Relaxed structures: amorphous Ta31Nb30Ti28Hf11 oxide

A learned potential made each cell by melting and quenching, and DFT then relaxed it at 0 K.

A cell of the glass, with its volume free (Hf3Nb9O69Ta9Ti9), relaxed in r2SCAN+rVV10:
99
Lattice="10.947 0 0 0 10.947 0 0 0 10.947" pbc="T T T"
O 10.032 7.311 0.128
O 7.862 6.036 0.536
Hf 0.729 8.446 0.614
O 0.153 10.45 0.723
O 4.781 9.249 0.814
O 6.373 3.529 0.861
O 2.261 1.456 0.968
O 3.705 3.539 1.133
Hf 7.426 1.83 1.241
Nb 9.387 5.159 1.186
Ti 4.067 7.331 1.379
O 5.664 0.553 1.479
O 9.042 0.764 1.513
O 2.413 8.073 1.465
O 8.874 3.494 1.555
O 7.985 8.507 1.596
Nb 1.912 4.563 1.657
O 0.326 5.565 1.719
Nb 5.2 4.591 1.81
O 5.707 6.361 1.832
O 3.313 5.716 2.279
O 10.505 8.765 2.421
Ti 10.215 10.741 2.38
Nb 4.746 10.175 2.611
Ti 2.104 1.423 2.732
O 1.518 3.282 2.843
O 3.048 10.614 2.9
O 9.183 6.179 3.1
O 4.581 8.292 3.145
O 0.487 0.723 3.266
O 7.242 1.702 3.271
Ta 8.827 8.27 3.38
O 5.402 4.014 3.558
O 3.573 1.94 3.818
O 8.7 10.173 3.768
O 6.001 10.188 4.074
O 7.18 7.793 4.191
O 10.355 3.938 4.533
Nb 7.402 0.602 4.707
Nb 10.061 5.595 4.791
O 9.931 7.875 4.946
Nb 5.418 7.985 4.906
Ta 4.438 3.125 4.98
O 3.903 6.792 5.078
O 2.908 4.25 5.238
O 9.013 1.384 5.417
O 5.762 1.586 5.416
O 0.868 6.332 5.373
O 1.972 9.372 5.858
O 1.174 1.552 5.969
Ti 2.722 5.869 6.025
O 4.831 9.237 6.149
O 5.604 4.206 6.166
Ta 0.433 8.293 6.221
O 10.493 10.044 6.214
O 8.802 5.657 6.294
O 6.129 6.914 6.368
Ta 10.405 0.953 6.627
O 7.125 0.024 6.681
O 3.91 2.428 6.906
Ti 5.389 0.972 7.201
O 2.165 7.419 7.225
Ti 3.314 9.194 7.152
Ti 2.274 1.445 7.4
Ta 7.613 6.539 7.433
O 3.537 0.091 7.466
O 7.857 8.522 7.464
O 10.38 2.689 7.725
O 3.648 5.37 7.668
O 10.631 7.697 7.817
Nb 5.264 4.017 8.015
O 6.166 2.303 8.112
O 9.262 0.323 8.236
O 0.833 0.39 8.175
O 0.576 5.114 8.315
Ta 7.685 10.083 8.429
O 6.563 5.309 8.488
O 5.769 10.574 8.563
O 3.824 8.505 8.781
O 2.001 2.544 8.882
Hf 3.013 6.738 9.075
O 8.624 6.748 9.103
Ti 10.653 6.41 9.21
Nb 0.173 3.347 9.302
O 4.292 3.624 9.598
O 0.982 9.376 9.732
Ta 10.683 10.782 9.739
O 9.106 9.514 9.881
O 6.743 8.907 9.967
O 1.296 6.877 10.114
O 4.121 0.908 10.168
O 10.647 1.746 10.222
O 10.022 4.697 10.287
O 7.153 0.644 10.445
Ta 5.482 10.645 10.535
Ti 3.121 2.524 10.555
O 4.079 6.475 10.723
O 1.588 3.89 10.817
Ta 8.152 7.842 10.796

A cell of the glass, with its volume free (Hf4Nb9O69Ta9Ti8), relaxed in r2SCAN+rVV10:
99
Lattice="10.8756 0 0 0 10.8756 0 0 0 10.8756" pbc="T T T"
O 7.213 7.069 0.002
O 4.434 6.942 0.07
O 0.976 6.233 0.17
O 5.723 4.23 0.479
O 1.116 1.621 0.624
Nb 7.601 3.201 0.767
O 5.031 9.429 0.785
O 9.218 2.28 0.902
Ti 2.772 2.42 0.867
Nb 0.104 8.239 0.904
O 3.141 4.377 1.004
Ti 4.654 5.623 1.208
O 9.648 6.82 1.201
O 10.718 4.312 1.444
O 3.844 1.136 1.592
Ti 10.868 2.406 1.757
Hf 1.586 5.263 1.997
Nb 7.81 6.892 2.049
O 6.788 2.055 2.065
O 10.771 9.533 2.231
Nb 4.367 10.228 2.206
O 8.009 4.522 2.342
O 1.332 7.353 2.323
O 5.896 6.316 2.39
O 7.764 8.559 2.421
O 2.419 9.739 2.515
O 1.697 3.112 2.592
O 3.464 6.135 2.801
O 5.987 10.555 3.134
O 10.672 1.174 3.172
O 4.313 8.613 3.441
Ta 0.965 10.515 3.59
Ta 7.043 1.102 3.703
Ta 2.648 7.838 3.674
O 8.573 2.633 4.023
O 1.008 5.442 3.979
O 8.157 6.41 4.023
O 2.343 0.884 4.077
O 5.995 4.437 4.149
O 3.639 3.848 4.292
Ta 7.933 4.478 4.274
Ti 4.82 5.984 4.331
Ti 2.201 2.657 4.519
O 8.423 0.31 4.694
O 1.321 8.872 4.694
O 5.751 1.718 4.856
O 5.943 7.182 4.958
Ti 9.819 1.521 5.058
O 0.516 2.972 5.112
O 3.189 6.819 5.228
O 9.15 8.612 5.231
O 0.027 10.775 5.365
O 9.406 4.718 5.543
Nb 0.305 5.247 5.644
Ta 4.995 3.313 5.667
Ta 7.529 7.84 5.815
O 7.142 3.565 6.069
O 3.275 2.422 6.201
O 4.824 5.184 6.201
O 0.159 7.047 6.246
Nb 10.734 8.951 6.33
O 6.663 9.25 6.615
O 9.545 1.928 6.803
O 1.571 4.776 6.947
O 4.115 0.001 7.016
O 7.974 6.674 7.182
Hf 3.25 5.785 7.352
O 5.25 2.802 7.552
O 1.192 9.302 7.615
O 9.448 9.352 7.736
O 7.344 0.954 7.753
O 1.384 1.907 7.827
Nb 7.569 2.811 7.77
Ta 3.368 1.362 8.025
Hf 5.851 10.462 8.081
O 2.804 7.425 8.237
O 9.117 3.676 8.342
Nb 10.624 2.295 8.491
O 6.71 4.57 8.612
O 6.06 7.178 8.725
O 3.966 4.833 8.857
O 2.482 0.088 9.148
Ta 7.637 6.121 9.101
Nb 2.487 9.086 9.055
O 4.489 9.204 9.135
O 4.961 1.109 9.172
O 9.605 6.422 9.217
Ti 8.933 10.07 9.293
O 9.859 0.857 9.364
O 7.124 9.655 9.545
Hf 5.076 3.377 9.573
O 0.29 3.722 9.708
O 7.073 2.525 9.93
O 3.219 2.556 9.977
Ti 5.682 8.138 10.217
Ta 10.328 5.223 10.504
O 9.784 9.114 10.543
O 8.4 4.797 10.676
O 1.61 8.755 10.671

A cell of the glass, with its volume free (Hf3Nb9O67Ta9Ti8), relaxed in r2SCAN+rVV10:
96
Lattice="11.0092 0 0 0 11.0092 0 0 0 11.0092" pbc="T T T"
Ta 3.863 4.654 0.124
O 6.216 6.862 0.261
O 3.542 8.429 0.279
O 0.424 7.269 0.616
O 2.929 0.567 0.697
O 9.863 9.417 0.723
O 6.219 1.896 0.763
Nb 0.498 5.239 0.863
O 0.344 0.702 1.146
O 2.358 5.514 1.094
Ta 4.006 10.101 1.072
O 0.707 3.374 1.427
O 3.369 3.135 1.484
Nb 1.836 1.922 1.682
O 8.235 0.166 1.893
O 4.985 4.995 1.937
Hf 9.819 7.59 1.926
O 10.128 5.574 2.026
Nb 6.145 6.657 2.102
Ta 10.072 10.744 2.092
O 5.533 10.469 2.156
Nb 6.586 1.069 2.306
O 7.796 7.646 2.5
O 3.071 9.527 2.703
O 4.825 7.613 2.908
O 10.582 9.197 3.101
O 5.054 1.952 3.346
O 7.686 2.346 3.311
Nb 4.473 3.683 3.357
O 7.056 5.488 3.4
O 1.903 1.594 3.464
O 1.509 7.391 3.579
O 10.04 0.863 3.742
Ta 3.181 8.134 4.022
O 9.787 7.017 4.085
O 2.845 3.812 4.441
Ta 8.006 6.661 4.508
Nb 8.609 1.507 4.725
O 7.091 0.254 4.763
O 5.252 4.31 4.849
Ti 0.264 8.13 4.849
O 3.649 6.513 5.106
O 7.036 8.116 5.1
Ti 2.242 2.161 5.296
O 4.371 9.238 5.32
O 1.972 8.96 5.441
O 8.943 3.128 5.598
O 2.977 0.535 5.748
O 10.036 9.287 5.675
Hf 6.303 9.802 5.83
Ti 3.698 4.977 6.02
O 7.828 5.686 6.125
O 0.748 2.339 6.186
O 0.269 6.949 6.206
O 9.445 0.845 6.551
O 3.323 2.873 6.813
Nb 3.12 9.99 6.754
Ti 10.113 2.694 6.969
O 2.145 5.206 7.11
O 4.967 5.077 7.334
O 7.681 9.954 7.299
Ta 9.586 9.961 7.336
O 0.92 10.307 7.381
O 5.128 10.302 7.433
O 10.311 4.562 7.541
Ti 0.601 5.885 7.584
Ta 6.8 5.382 7.666
O 7.198 3.542 8.249
O 9.609 8.248 8.247
O 3.234 8.515 8.154
O 6.388 7.102 8.327
O 2.952 0.226 8.41
Nb 3.192 2.23 8.581
O 9.71 2.442 8.695
O 4.893 2.012 9.096
O 8.197 5.651 9.082
O 0.955 7.064 9.077
Ti 6.239 10.384 9.097
Ta 1.072 10.989 9.147
O 10.206 10.532 9.213
O 7.199 0.886 9.39
O 1.347 1.812 9.396
Ti 9.34 4.112 9.386
Ta 2.686 7.748 9.731
O 7.312 9.111 9.834
Nb 6.719 2.651 9.921
O 2.943 3.649 9.854
O 3.662 6.168 9.911
Ti 7.412 7.32 9.917
Hf 10.472 8.391 10.052
O 10.849 4.804 10.165
O 1.408 9.392 10.16
O 5.563 4.15 10.446
O 5.038 10.382 10.417
O 8.288 3.384 10.702
O 8.995 7.252 10.934

A cell of the glass, with its volume free (Hf3Nb9O67Ta9Ti8), relaxed in r2SCAN+rVV10:
96
Lattice="11.0662 0 0 0 11.0662 0 0 0 11.0662" pbc="T T T"
O 8.743 9.725 0.055
O 6.106 0.485 0.247
O 9.366 6.493 0.211
O 2.359 10.553 0.255
O 5.178 3.327 0.682
O 2.469 3.576 0.668
O 7.677 4.622 0.927
O 4.895 5.789 1.013
Ta 3.934 7.57 1.203
Ti 9.55 4.883 1.289
O 0.457 5.078 1.277
Nb 9.89 10.969 1.264
Nb 5.443 1.593 1.525
O 5.455 8.503 1.726
Ta 3.654 4.384 1.799
O 2.683 6.243 1.833
O 7.979 7.832 1.851
O 10.228 9.291 2.031
O 4.05 0.48 2.172
O 0.678 0.178 2.268
O 2.746 8.714 2.26
Ta 2.46 10.559 2.311
O 6.796 1.65 2.716
O 9.468 3.76 2.742
O 10.024 6.323 2.666
O 9.522 0.965 2.792
O 4.362 2.99 3.023
O 7.512 10.246 2.951
Ti 6.717 8.678 3.102
Hf 1.074 6.024 3.248
Ti 9.605 7.973 3.163
O 2.552 4.541 3.385
O 1.634 2.313 3.852
Ta 7.936 0.862 4.136
O 6.229 6.487 4.102
O 0.139 7.904 4.228
O 2.222 10.822 4.188
Hf 0.34 0.925 4.253
Ti 3.151 3.052 4.496
O 0.156 4.886 4.54
O 8.273 8.116 4.464
O 5.529 9.092 4.497
Nb 9.644 3.885 4.599
O 8.07 2.569 4.773
O 2.23 6.608 4.882
O 9.503 11.055 5.177
O 10.53 2.448 5.306
O 8.552 5.28 5.424
O 6.851 0.219 5.524
Nb 7.306 6.652 5.485
O 3.333 1.595 5.727
O 3.698 4.272 5.857
Ta 1.169 7.66 5.911
O 2.256 9.153 6.014
Ti 5.977 9.799 6.049
O 0.762 0.385 6.213
Nb 2.738 11.016 6.364
O 6.282 3.226 6.795
O 10.702 6.661 6.81
O 6.935 8.334 6.839
O 4.513 10.473 6.76
Ta 10.09 10.754 7.034
O 6.402 5.971 7.083
O 10.785 9.068 7.13
Nb 4.771 4.259 7.39
O 1.819 7.251 7.86
O 4.501 8.218 8.14
O 8.546 10.647 8.079
Ti 7.2 2.657 8.221
O 2.411 10.908 8.329
O 9.094 2.524 8.355
Nb 6.073 7.428 8.437
O 3.955 3.191 8.459
O 10.916 0.509 8.648
Ta 10.782 7.335 8.557
O 6.495 1.142 8.723
O 4.649 5.864 8.737
Ti 3.165 6.954 9.054
O 9.04 7.731 9.099
O 6.67 3.937 9.408
O 0.017 5.739 9.479
O 0.888 2.855 9.565
O 6.74 8.948 9.633
O 0.612 8.837 9.68
Ta 10.185 2.051 9.8
Nb 1.319 10.548 9.782
Hf 7.42 10.842 9.842
O 2.446 5.606 10.041
O 6.712 6.586 10.255
O 3.515 8.043 10.549
Ta 1.032 4.459 10.597
O 8.785 1.122 10.862
O 0.076 0.583 11.011
O 10.077 3.629 10.963
Ti 6.294 4.777 10.978
Nb 8.154 7.795 10.951

A cell of the glass, with its volume free (Hf3Nb8O69Ta10Ti9), relaxed in r2SCAN+rVV10:
99
Lattice="10.6335 0 0 0 10.6335 0 0 0 10.6335" pbc="T T T"
Ta 5.583 8.218 0.048
Nb 1.003 4.478 0.218
Nb 1.56 1.255 0.334
O 9.812 4.603 0.293
O 7.149 9.947 0.471
O 4.099 7.084 0.568
O 4.748 3.915 0.778
O 8.221 2.241 0.879
O 1.044 8.373 1.029
O 0.463 2.756 1.304
Ti 6.398 3.373 1.291
O 0.09 0.383 1.462
O 2.83 0.772 1.51
O 8.415 6.441 1.687
Ta 2.479 7.146 1.707
O 1.502 5.303 1.912
O 6.316 7.971 1.889
O 3.316 8.753 2.291
O 8.943 8.844 2.379
Ta 9.649 1.948 2.479
O 6.416 4.974 2.493
O 5.464 10.492 2.528
Hf 0.18 9.355 2.741
Nb 7.262 9.742 2.654
O 8.285 0.651 2.894
O 5.835 2.542 2.876
O 3.218 3.55 2.885
Ti 3.689 10.373 2.996
Nb 6.936 6.515 3.173
O 3.193 6.32 3.342
O 0.965 7.552 3.341
O 8.615 3.281 3.424
O 1.787 10.28 3.76
Ta 1.953 4.628 3.861
O 0.021 4.662 3.908
O 0.017 1.497 3.952
Ti 4.488 2.879 3.975
O 5.45 6.788 4.212
O 3.62 1.271 4.335
O 7.109 8.932 4.371
O 8.113 5.822 4.642
O 4.453 9.418 4.631
O 10.305 9.156 4.909
O 1.804 3.114 5.014
Ta 9.126 4.305 4.955
O 3.967 4.707 5.093
Hf 1.684 1.094 5.161
Ti 0.899 7.597 5.184
O 1.787 5.929 5.323
Ta 3.784 6.792 5.252
O 2.548 8.214 5.618
O 6.669 0.529 5.733
O 5.284 2.868 5.804
Nb 5.746 9.418 5.842
O 8.09 3.097 6.166
O 10.034 7.112 6.335
O 5.273 7.646 6.466
Ti 9.283 9.002 6.476
O 0.241 1.811 6.612
O 10.317 4.479 6.612
Ta 6.733 2.013 6.821
O 9.161 0.112 6.876
Ta 4.383 4.221 7.023
O 7.531 8.434 7.023
O 6.026 5.259 7.14
O 3.518 6.037 7.093
O 1.953 0.121 7.159
O 4.714 10.266 7.331
O 2.755 3.187 7.372
Ti 0.961 3.276 7.512
Ti 10.324 6.012 7.869
Ta 6.729 6.866 7.872
O 1.334 6.865 8.043
O 10.501 9.083 7.968
Nb 0.056 0.462 8.07
O 5.353 2.844 8.178
O 8.348 5.877 8.157
O 7.207 1.17 8.437
Ti 3.387 10.242 8.529
O 0.744 4.607 8.865
Ti 3.236 6.539 8.898
O 2.856 8.447 8.927
O 0.657 2.082 9.026
O 5.099 7.165 8.959
O 3.953 4.711 9.052
O 3.339 1.225 9.521
O 9.361 0.43 9.582
O 9.985 6.926 9.634
Hf 0.89 8.248 9.581
O 1.289 10.337 9.713
O 7.239 7.479 9.813
Ta 4.32 2.901 9.873
O 4.755 9.678 10.008
Nb 7.682 0.888 10.259
O 1.931 6.321 10.423
O 5.891 1.951 10.586
O 2.408 3.14 10.63
O 7.155 4.647 10.583
Nb 8.449 5.955 10.596

A cell of the glass, with its volume free (Hf4Nb9O69Ta9Ti8), relaxed in r2SCAN+rVV10:
99
Lattice="10.9167 0 0 0 10.9167 0 0 0 10.9167" pbc="T T T"
O 1.292 7.572 0.044
O 7.539 9.788 0
O 4.315 7.68 0.175
O 7.062 2.444 0.537
O 2.927 2.623 0.516
O 7.9 4.895 0.467
Ti 2.739 8.56 0.533
O 9.203 1.022 0.556
Ti 2.985 0.861 0.837
Nb 8.787 3.061 1.089
O 4.111 5.338 1.06
O 9.518 7.292 1.187
O 6.942 7.39 1.319
O 1.176 0.456 1.362
Nb 7.298 9.39 1.771
Ta 10.323 0.24 1.938
Ti 8.295 6.079 2.006
Nb 5.181 6.694 1.968
O 9.503 4.536 2.289
O 2.747 8.776 2.294
O 5.253 8.83 2.343
O 9.074 9.701 2.314
O 6.713 0.147 2.357
O 3.816 0.493 2.373
O 9.739 1.997 2.608
O 6.476 5.365 2.602
O 6.824 3.013 3.11
O 3.931 3.59 3.346
Ta 4.031 9.837 3.459
O 9.029 6.529 3.625
O 1.251 5.142 3.731
O 4.608 6.447 3.7
Ti 6.737 1.34 3.799
O 10.736 0.098 3.856
O 6.977 8.144 3.991
O 1.021 2.452 4.098
Ta 5.577 4.212 4.157
Ta 10.301 5.243 4.159
O 5.272 0.143 4.537
O 8.325 0.999 4.508
Ta 2.326 3.674 4.468
O 2.414 10.142 4.513
Ti 9.955 1.872 4.761
O 9.609 3.661 4.818
O 4.432 8.587 5.041
Nb 6.032 7.362 5.249
O 5.886 2.58 5.277
O 6.507 5.513 5.26
Nb 0.753 10.284 5.382
O 10.495 8.823 5.542
O 4.022 4.565 5.631
O 3.063 1.982 5.845
O 10.468 6.176 5.823
O 0.35 1.029 6.212
Hf 4.782 1.166 6.234
O 1.634 4.06 6.245
O 2.19 7.04 6.216
O 8.952 2.122 6.608
Ti 3.384 8.594 6.734
Nb 0.394 7.565 6.838
O 7.079 7.984 6.751
O 1.584 9.319 6.886
O 4.208 10.26 6.999
O 4.492 7.055 7.143
Hf 3.004 5.366 7.195
Hf 1.744 2.217 7.409
O 5.399 1.268 8.139
O 1.082 5.911 8.086
O 0.103 3.054 8.189
O 9.318 4.648 8.16
Nb 9.028 2.632 8.289
O 8.503 9.835 8.263
O 2.675 0.834 8.501
O 10.672 8.035 8.497
Ta 7.247 8.483 8.542
O 2.559 3.708 8.595
O 3.282 8.669 8.684
O 10.279 0.958 8.849
O 7.262 3.565 8.865
Ti 4.02 10.658 8.98
O 6.311 6.619 9.06
O 5.626 9.232 9.07
O 7.801 1.249 9.235
Nb 0.333 4.651 9.222
O 3.572 5.841 9.228
Ti 4.58 7.357 9.174
Hf 8.004 5.439 9.497
O 8.468 7.515 9.64
Ta 6.078 2.123 9.828
Ta 9.133 10.836 9.786
O 4.94 3.601 9.888
O 10.084 5.847 10.111
O 4.744 0.85 10.516
O 9.762 3.279 10.468
Nb 10.39 7.754 10.542
Ta 3.304 4.303 10.594
O 2.923 10.194 10.65
O 1.425 4.685 10.764
O 10.327 9.702 10.86
